Relaxed crystal structures

K3NaSn2O6 (C2/m), relaxed in r2SCANh:
{"group": "C2/m", "cell": {"a": 5.634, "b": 9.762, "c": 6.398, "beta": 107.1}, "sites": [["K", "2a", 0, 0, 0], ["K", "4g", 0, 0.344, 0], ["Na", "2d", 0, 0.5, 0.5], ["Sn", "4h", 0, 0.167, 0.5], ["O", "4i", 0.1909, 0, 0.6823], ["O", "8j", 0.2488, 0.3136, 0.686]]}

CaSnGeO5 (C2/c), relaxed in r2SCANh:
{"group": "C2/c", "cell": {"a": 6.769, "b": 9.072, "c": 7.251, "beta": 113.48}, "sites": [["Ca", "4e", 0, 0.1679, 0.25], ["Sn", "4b", 0.5, 0, 0.5], ["Ge", "4e", 0, 0.1808, 0.75], ["O", "4e", 0.5, 0.0842, 0.75], ["O", "8f", 0.18, 0.0587, 0.9226], ["O", "8f", 0.3874, 0.2095, 0.3819]]}

Ca2TiSnO6 (P21/c), relaxed in r2SCANh:
{"group": "P2_1/n", "cell": {"a": 5.421, "b": 5.556, "c": 7.739, "beta": 90.11}, "sites": [["Ca", "4e", 0.9883, 0.0485, 0.2494], ["Sn", "2c", 0, 0.5, 0], ["Ti", "2b", 0.5, 0, 0], ["O", "4e", 0.09, 0.4721, 0.2561], ["O", "4e", 0.6975, 0.2884, 0.0485], ["O", "4e", 0.7098, 0.3002, 0.4539]]}

Ca2Sn2Si3O12 (I41/acd), relaxed in r2SCANh:
{"group": "I4_1/acd", "origin": 2, "cell": {"a": 12.133, "c": 12.199}, "sites": [["Ca", "16e", 0.1185, 0, 0.25], ["Sn", "16c", 0, 0, 0], ["Si", "8a", 0, 0.25, 0.375], ["Si", "16e", 0.373, 0, 0.25], ["O", "32g", 0.0429, 0.043, 0.6561], ["O", "32g", 0.658, 0.0351, 0.0481], ["O", "32g", 0.0519, 0.6537, 0.0454]]}

Ca2Sn2Ge3O12 (I41/acd), relaxed in r2SCANh:
{"group": "I4_1/acd", "origin": 2, "cell": {"a": 12.445, "c": 12.42}, "sites": [["Ca", "16e", 0.1201, 0, 0.25], ["Sn", "16c", 0, 0, 0], ["Ge", "8a", 0, 0.25, 0.375], ["Ge", "16e", 0.3741, 0, 0.25], ["O", "32g", 0.0359, 0.0459, 0.6534], ["O", "32g", 0.6551, 0.0308, 0.0498], ["O", "32g", 0.0554, 0.6489, 0.0428]]}

Ca6Sn5Si7O30 (P-1), relaxed in r2SCANh:
{"group": "P-1", "cell": {"a": 5.444, "b": 5.554, "c": 21.193, "alpha": 104.26, "beta": 103.22, "gamma": 106.21}, "sites": [["Ca", "2i", 0.3047, 0.6521, 0.0786], ["Ca", "2i", 0.6417, 0.3233, 0.2522], ["Ca", "2i", 0.3448, 0.6694, 0.4029], ["Sn", "2i", -0.0221, -0.0049, 0.1584], ["Sn", "2i", -0.0067, -0.0016, 0.3302], ["Sn", "1b", 0, 0, 0.5], ["Si", "1a", 0, 0, 0], ["Si", "2i", 0.653, 0.2999, 0.0772], ["Si", "2i", 0.3005, 0.674, 0.2437], ["Si", "2i", 0.684, 0.3214, 0.4151], ["O", "2i", 0.0679, 0.9281, 0.0731], ["O", "2i", 0.9008, 0.0783, 0.2454], ["O", "2i", 0.0898, 0.9167, 0.4147], ["O", "2i", 0.3493, 0.2348, 0.0264], ["O", "2i", 0.7255, 0.6031, 0.1267], ["O", "2i", 0.2506, 0.3843, 0.1912], ["O", "2i", 0.5884, 0.7463, 0.3029], ["O", "2i", 0.3966, 0.2466, 0.3552], ["O", "2i", 0.7312, 0.6123, 0.4663], ["O", "2i", 0.876, 0.2848, 0.0366], ["O", "2i", 0.6525, 0.1011, 0.1224], ["O", "2i", 0.3003, 0.8808, 0.2007], ["O", "2i", 0.0788, 0.6666, 0.2845], ["O", "2i", 0.9079, 0.33, 0.3746], ["O", "2i", 0.682, 0.1083, 0.4557]]}

Ca6Sn5Si7O30 (P-1), relaxed in r2SCANh:
{"group": "P-1", "cell": {"a": 7.84, "b": 7.822, "c": 11.455, "alpha": 65.84, "beta": 65.1, "gamma": 68.39}, "sites": [["Ca", "2i", 0.0816, 0.4087, 0.7561], ["Ca", "2i", 0.4073, 0.7437, 0.0688], ["Ca", "2i", 0.7553, 0.0833, 0.4262], ["Sn", "2i", 0.1628, 0.1616, 0.1613], ["Sn", "2i", 0.3362, 0.3299, 0.3293], ["Sn", "1h", 0.5, 0.5, 0.5], ["Si", "1a", 0, 0, 0], ["Si", "2i", 0.4219, 0.0696, 0.7605], ["Si", "2i", 0.7694, 0.3937, 0.0835], ["Si", "2i", 0.0981, 0.7348, 0.4145], ["O", "2i", 0.1411, 0.9943, 0.0811], ["O", "2i", 0.5063, 0.3321, 0.4115], ["O", "2i", 0.8349, 0.6654, 0.755], ["O", "2i", 0.1938, 0.063, 0.8369], ["O", "2i", 0.5401, 0.3946, 0.1367], ["O", "2i", 0.8681, 0.7384, 0.4794], ["O", "2i", 0.0992, 0.9629, 0.3523], ["O", "2i", 0.4179, 0.2978, 0.6881], ["O", "2i", 0.7656, 0.6237, 0.021], ["O", "2i", 0.8814, 0.2672, 0.9762], ["O", "2i", 0.2003, 0.6247, 0.2989], ["O", "2i", 0.5225, 0.9598, 0.6443], ["O", "2i", 0.8703, 0.2992, 0.2014], ["O", "2i", 0.2074, 0.6365, 0.5284], ["O", "2i", 0.544, 0.9776, 0.8677]]}

Ca6Sn5Si7O30 (P-1), relaxed in r2SCANh:
{"group": "P-1", "cell": {"a": 7.846, "b": 5.524, "c": 14.37, "alpha": 84.71, "beta": 90.53, "gamma": 114.42}, "sites": [["Ca", "2i", 0.2537, 0.6629, 0.9638], ["Ca", "2i", 0.9537, 0.658, 0.3056], ["Ca", "2i", 0.6171, 0.6624, 0.6458], ["Sn", "2i", 0.3301, -0.0012, 0.1582], ["Sn", "2i", 0.6658, -0.003, 0.3289], ["Sn", "1b", 0, 0, 0.5], ["Si", "1a", 0, 0, 0], ["Si", "2i", 0.3875, 0.3124, 0.8655], ["Si", "2i", 0.0603, 0.3075, 0.1836], ["Si", "2i", 0.7241, 0.3167, 0.5225], ["O", "2i", 0.164, 0.9113, 0.0518], ["O", "2i", 0.8661, 0.9168, 0.3841], ["O", "2i", 0.5341, 0.9227, 0.7256], ["O", "2i", 0.178, 0.2265, 0.9112], ["O", "2i", 0.852, 0.2576, 0.2227], ["O", "2i", 0.5203, 0.2613, 0.5676], ["O", "2i", 0.191, 0.6017, 0.2155], ["O", "2i", 0.8592, 0.6062, 0.5575], ["O", "2i", 0.509, 0.6121, 0.8956], ["O", "2i", 0.0523, 0.2912, 0.0705], ["O", "2i", 0.7147, 0.3201, 0.4086], ["O", "2i", 0.3772, 0.3193, 0.7513], ["O", "2i", 0.1415, 0.099, 0.2311], ["O", "2i", 0.8036, 0.0997, 0.5651], ["O", "2i", 0.482, 0.1117, 0.9067]]}
